Relaxed structures from a DFT study of the reaction Br* + H* → HBr(g) (recombinative desorption) at facing atoms of two dimer rows (Si-Br and Si-H) on otherwise clean Si(001)-2×1

They can include metastable forms and reference structures, such as a clean host or a free molecule. Learned potentials proposed many of the starting structures, and made any amorphous part.

A slab (BrH33Si112), relaxed in r2SCAN+rVV10 with the first 64 atoms held:
146
Lattice="15.3748 0 0 0 15.3748 0 0 0 22.5" pbc="T T F"
H 1.922 0.789 6
H 5.766 0.789 6
H 9.609 0.789 6
H 13.453 0.789 6
H 1.922 3.055 6
H 5.766 3.055 6
H 9.609 3.055 6
H 13.453 3.055 6
H 1.922 4.633 6
H 5.766 4.633 6
H 9.609 4.633 6
H 13.453 4.633 6
H 1.922 6.899 6
H 5.766 6.899 6
H 9.609 6.899 6
H 13.453 6.899 6
H 1.922 8.476 6
H 5.766 8.476 6
H 9.609 8.476 6
H 13.453 8.476 6
H 1.922 10.742 6
H 5.766 10.742 6
H 9.609 10.742 6
H 13.453 10.742 6
H 1.922 12.32 6
H 5.766 12.32 6
H 9.609 12.32 6
H 13.453 12.32 6
H 1.922 14.586 6
H 5.766 14.586 6
H 9.609 14.586 6
H 13.453 14.586 6
Si 1.922 1.922 6.968
Si 5.766 1.922 6.968
Si 9.609 1.922 6.968
Si 13.453 1.922 6.968
Si 1.922 5.766 6.968
Si 5.766 5.766 6.968
Si 9.609 5.766 6.968
Si 13.453 5.766 6.968
Si 1.922 9.609 6.968
Si 5.766 9.609 6.968
Si 9.609 9.609 6.968
Si 13.453 9.609 6.968
Si 1.922 13.453 6.968
Si 5.766 13.453 6.968
Si 9.609 13.453 6.968
Si 13.453 13.453 6.968
Si 0 1.922 8.327
Si 3.844 1.922 8.327
Si 7.687 1.922 8.327
Si 11.531 1.922 8.327
Si 0 5.766 8.327
Si 3.844 5.766 8.327
Si 7.687 5.766 8.327
Si 11.531 5.766 8.327
Si 0 9.609 8.327
Si 3.844 9.609 8.327
Si 7.687 9.609 8.327
Si 11.531 9.609 8.327
Si 0 13.453 8.327
Si 3.844 13.453 8.327
Si 7.687 13.453 8.327
Si 11.531 13.453 8.327
Si 3.913 0 9.68
Si 7.673 0 9.679
Si 11.59 0 9.68
Si 15.354 0 9.69
Si 3.866 3.848 9.693
Si 7.64 3.842 9.68
Si 11.539 3.841 9.681
Si 15.307 3.847 9.689
Si 3.916 7.687 9.678
Si 7.683 7.687 9.683
Si 11.585 7.687 9.678
Si 15.342 7.687 9.683
Si 3.866 11.527 9.692
Si 7.64 11.533 9.68
Si 11.539 11.534 9.682
Si 15.307 11.528 9.689
Si 1.959 0 10.937
Si 9.636 0 10.936
Si 1.948 7.688 10.916
Si 1.889 3.847 10.955
Si 9.586 3.852 10.955
Si 9.643 7.687 10.95
Si 1.889 11.528 10.954
Si 9.585 11.522 10.956
Si 5.798 0 11.137
Si 13.473 0 11.143
Si 5.754 3.84 11.133
Si 13.412 3.839 11.137
Si 5.801 7.687 11.134
Si 13.466 7.688 11.14
Si 5.754 11.535 11.133
Si 13.412 11.536 11.137
Si 1.927 1.92 12.279
Si 9.608 1.917 12.262
Si 1.924 5.794 12.272
Si 9.603 5.768 12.277
Si 1.925 9.581 12.272
Si 9.603 9.606 12.278
Si 1.927 13.455 12.278
Si 9.609 13.458 12.261
Si 5.787 1.92 12.544
Si 5.836 5.76 12.532
Si 13.393 5.76 12.54
Si 5.836 9.614 12.532
Si 13.393 9.615 12.54
Si 5.787 13.455 12.545
Si 13.426 1.921 12.553
Si 13.426 13.454 12.553
Si 3.761 1.803 13.804
Si 11.402 1.82 13.811
Si 0.09 2.012 13.793
Si 7.804 2.032 13.808
Si 0.052 5.641 13.772
Si 7.841 5.721 13.807
Si 3.8 5.792 13.751
Si 11.394 5.901 13.835
Si 11.394 9.474 13.835
Si 3.799 9.585 13.751
Si 0.052 9.732 13.771
Si 7.84 9.652 13.808
Si 7.804 13.342 13.807
Si 0.09 13.361 13.792
Si 3.761 13.575 13.804
Si 11.402 13.556 13.81
Si 0.998 -0.001 14.542
Si 8.676 -0.001 14.544
Si 2.848 3.811 14.532
Si 10.518 3.862 14.526
Si 10.518 11.514 14.526
Si 2.848 11.566 14.532
Si 0.781 7.687 14.553
Si 3.131 7.688 14.974
Si 8.455 7.686 14.964
Si 0.622 3.839 15.229
Si 8.301 3.865 15.234
Si 0.622 11.534 15.229
Si 8.301 11.508 15.233
Si 3.226 0.001 15.271
Si 10.899 0 15.269
Si 10.878 7.688 15.336
H 3.477 7.689 16.42
Br 7.35 7.685 16.945

A slab (BrH35Si112), relaxed in r2SCAN+rVV10 with the first 64 atoms held:
148
Lattice="15.3748 0 0 0 15.3748 0 0 0 22.5" pbc="T T F"
H 1.922 0.789 6
H 5.766 0.789 6
H 9.609 0.789 6
H 13.453 0.789 6
H 1.922 3.055 6
H 5.766 3.055 6
H 9.609 3.055 6
H 13.453 3.055 6
H 1.922 4.633 6
H 5.766 4.633 6
H 9.609 4.633 6
H 13.453 4.633 6
H 1.922 6.899 6
H 5.766 6.899 6
H 9.609 6.899 6
H 13.453 6.899 6
H 1.922 8.476 6
H 5.766 8.476 6
H 9.609 8.476 6
H 13.453 8.476 6
H 1.922 10.742 6
H 5.766 10.742 6
H 9.609 10.742 6
H 13.453 10.742 6
H 1.922 12.32 6
H 5.766 12.32 6
H 9.609 12.32 6
H 13.453 12.32 6
H 1.922 14.586 6
H 5.766 14.586 6
H 9.609 14.586 6
H 13.453 14.586 6
Si 1.922 1.922 6.968
Si 5.766 1.922 6.968
Si 9.609 1.922 6.968
Si 13.453 1.922 6.968
Si 1.922 5.766 6.968
Si 5.766 5.766 6.968
Si 9.609 5.766 6.968
Si 13.453 5.766 6.968
Si 1.922 9.609 6.968
Si 5.766 9.609 6.968
Si 9.609 9.609 6.968
Si 13.453 9.609 6.968
Si 1.922 13.453 6.968
Si 5.766 13.453 6.968
Si 9.609 13.453 6.968
Si 13.453 13.453 6.968
Si 0 1.922 8.327
Si 3.844 1.922 8.327
Si 7.687 1.922 8.327
Si 11.531 1.922 8.327
Si 0 5.766 8.327
Si 3.844 5.766 8.327
Si 7.687 5.766 8.327
Si 11.531 5.766 8.327
Si 0 9.609 8.327
Si 3.844 9.609 8.327
Si 7.687 9.609 8.327
Si 11.531 9.609 8.327
Si 0 13.453 8.327
Si 3.844 13.453 8.327
Si 7.687 13.453 8.327
Si 11.531 13.453 8.327
Si 3.908 0 9.683
Si 7.671 0 9.69
Si 11.594 0 9.681
Si 15.359 0 9.687
Si 3.861 3.842 9.686
Si 7.634 3.843 9.687
Si 11.549 3.842 9.686
Si 15.322 3.843 9.685
Si 3.9 7.687 9.677
Si 7.659 7.687 9.678
Si 11.588 7.687 9.677
Si 15.348 7.687 9.678
Si 3.861 11.533 9.686
Si 7.633 11.532 9.686
Si 11.549 11.532 9.686
Si 15.322 11.532 9.685
Si 1.955 0 10.943
Si 9.643 0.001 10.944
Si 1.941 7.687 10.926
Si 9.628 7.688 10.924
Si 1.9 3.848 10.956
Si 9.588 3.847 10.956
Si 1.9 11.527 10.956
Si 9.588 11.527 10.955
Si 5.791 0 11.148
Si 13.478 0 11.143
Si 5.741 3.836 11.137
Si 13.43 3.84 11.134
Si 5.781 7.687 11.136
Si 13.47 7.688 11.135
Si 5.741 11.539 11.137
Si 13.43 11.535 11.135
Si 1.917 1.918 12.276
Si 9.609 1.919 12.279
Si 1.89 5.779 12.26
Si 9.581 5.781 12.258
Si 1.889 9.595 12.26
Si 9.581 9.594 12.259
Si 1.918 13.456 12.276
Si 9.609 13.456 12.277
Si 5.774 5.758 12.536
Si 13.472 5.761 12.535
Si 5.774 9.617 12.535
Si 13.471 9.615 12.536
Si 5.758 1.92 12.56
Si 13.446 1.922 12.55
Si 5.758 13.455 12.56
Si 13.446 13.453 12.551
Si 3.728 1.803 13.82
Si 11.426 1.807 13.82
Si 0.095 2.021 13.805
Si 7.79 2.022 13.813
Si 0.119 5.713 13.795
Si 7.801 5.697 13.786
Si 3.733 5.804 13.759
Si 11.429 5.806 13.754
Si 3.733 9.57 13.758
Si 11.428 9.571 13.755
Si 0.119 9.661 13.796
Si 7.8 9.678 13.786
Si 0.096 13.352 13.805
Si 7.79 13.353 13.812
Si 3.729 13.571 13.821
Si 11.424 13.57 13.819
Si 2.799 3.813 14.537
Si 10.496 3.816 14.536
Si 2.799 11.562 14.538
Si 10.494 11.561 14.536
Si 0.977 -0.001 14.551
Si 8.686 0 14.552
Si 8.335 7.688 14.932
Si 0.651 7.687 14.977
Si 3.054 7.687 15.011
Si 10.744 7.688 15.002
Si 0.584 3.86 15.227
Si 8.286 3.864 15.236
Si 0.586 11.513 15.228
Si 8.283 11.513 15.236
Si 3.202 0 15.282
Si 10.912 0.001 15.283
H 0.14 7.686 16.38
H 3.623 7.688 16.387
H 11.271 7.688 16.395
Br 7.497 7.687 17.02

A slab (BrH33Si112), relaxed in r2SCAN+rVV10 with the first 64 atoms held:
146
Lattice="15.3748 0 0 0 15.3748 0 0 0 22.5" pbc="T T F"
H 1.922 0.789 6
H 5.766 0.789 6
H 9.609 0.789 6
H 13.453 0.789 6
H 1.922 3.055 6
H 5.766 3.055 6
H 9.609 3.055 6
H 13.453 3.055 6
H 1.922 4.633 6
H 5.766 4.633 6
H 9.609 4.633 6
H 13.453 4.633 6
H 1.922 6.899 6
H 5.766 6.899 6
H 9.609 6.899 6
H 13.453 6.899 6
H 1.922 8.476 6
H 5.766 8.476 6
H 9.609 8.476 6
H 13.453 8.476 6
H 1.922 10.742 6
H 5.766 10.742 6
H 9.609 10.742 6
H 13.453 10.742 6
H 1.922 12.32 6
H 5.766 12.32 6
H 9.609 12.32 6
H 13.453 12.32 6
H 1.922 14.586 6
H 5.766 14.586 6
H 9.609 14.586 6
H 13.453 14.586 6
Si 1.922 1.922 6.968
Si 5.766 1.922 6.968
Si 9.609 1.922 6.968
Si 13.453 1.922 6.968
Si 1.922 5.766 6.968
Si 5.766 5.766 6.968
Si 9.609 5.766 6.968
Si 13.453 5.766 6.968
Si 1.922 9.609 6.968
Si 5.766 9.609 6.968
Si 9.609 9.609 6.968
Si 13.453 9.609 6.968
Si 1.922 13.453 6.968
Si 5.766 13.453 6.968
Si 9.609 13.453 6.968
Si 13.453 13.453 6.968
Si 0 1.922 8.327
Si 3.844 1.922 8.327
Si 7.687 1.922 8.327
Si 11.531 1.922 8.327
Si 0 5.766 8.327
Si 3.844 5.766 8.327
Si 7.687 5.766 8.327
Si 11.531 5.766 8.327
Si 0 9.609 8.327
Si 3.844 9.609 8.327
Si 7.687 9.609 8.327
Si 11.531 9.609 8.327
Si 0 13.453 8.327
Si 3.844 13.453 8.327
Si 7.687 13.453 8.327
Si 11.531 13.453 8.327
Si 3.907 0 9.681
Si 7.669 0 9.687
Si 11.594 0 9.681
Si 15.359 0 9.687
Si 3.86 3.842 9.685
Si 7.633 3.843 9.684
Si 11.548 3.842 9.686
Si 15.325 3.843 9.686
Si 3.896 7.687 9.681
Si 7.663 7.687 9.682
Si 11.587 7.687 9.678
Si 15.35 7.687 9.679
Si 3.86 11.533 9.685
Si 7.633 11.532 9.684
Si 11.548 11.532 9.686
Si 15.324 11.532 9.686
Si 1.955 0 10.941
Si 9.64 0.001 10.939
Si 1.938 7.688 10.938
Si 9.632 7.688 10.934
Si 1.902 3.846 10.96
Si 9.586 3.847 10.955
Si 1.902 11.529 10.96
Si 9.585 11.528 10.954
Si 5.79 0 11.144
Si 13.478 0 11.142
Si 5.74 3.835 11.131
Si 13.431 3.835 11.133
Si 5.781 7.688 11.136
Si 13.471 7.688 11.134
Si 5.74 11.54 11.131
Si 13.43 11.54 11.133
Si 1.922 1.916 12.276
Si 9.604 1.917 12.273
Si 1.893 5.778 12.271
Si 9.577 5.779 12.269
Si 1.894 9.597 12.272
Si 9.576 9.596 12.268
Si 1.922 13.459 12.276
Si 9.605 13.458 12.272
Si 5.774 5.753 12.53
Si 13.472 5.758 12.531
Si 5.774 9.622 12.53
Si 13.471 9.617 12.531
Si 5.758 1.921 12.554
Si 13.446 1.919 12.553
Si 5.758 13.455 12.554
Si 13.446 13.456 12.554
Si 3.733 1.799 13.819
Si 11.418 1.803 13.813
Si 0.1 2.016 13.804
Si 7.785 2.023 13.807
Si 0.109 5.696 13.797
Si 7.792 5.692 13.788
Si 3.741 5.8 13.761
Si 11.439 5.798 13.761
Si 3.742 9.575 13.762
Si 11.438 9.578 13.761
Si 0.109 9.679 13.798
Si 7.791 9.683 13.788
Si 0.1 13.359 13.804
Si 7.786 13.352 13.806
Si 3.734 13.575 13.82
Si 11.417 13.572 13.813
Si 0.992 0 14.548
Si 8.673 0 14.549
Si 2.809 3.808 14.533
Si 10.491 3.813 14.535
Si 2.809 11.566 14.533
Si 10.49 11.562 14.537
Si 0.672 7.687 14.899
Si 8.313 7.687 14.926
Si 10.717 7.688 14.942
Si 3.057 7.687 15.005
Si 0.597 3.849 15.229
Si 8.278 3.859 15.237
Si 0.597 11.525 15.229
Si 8.276 11.516 15.237
Si 3.216 0 15.289
Si 10.9 0.001 15.28
H 3.61 7.687 16.387
Br 7.476 7.688 17.013
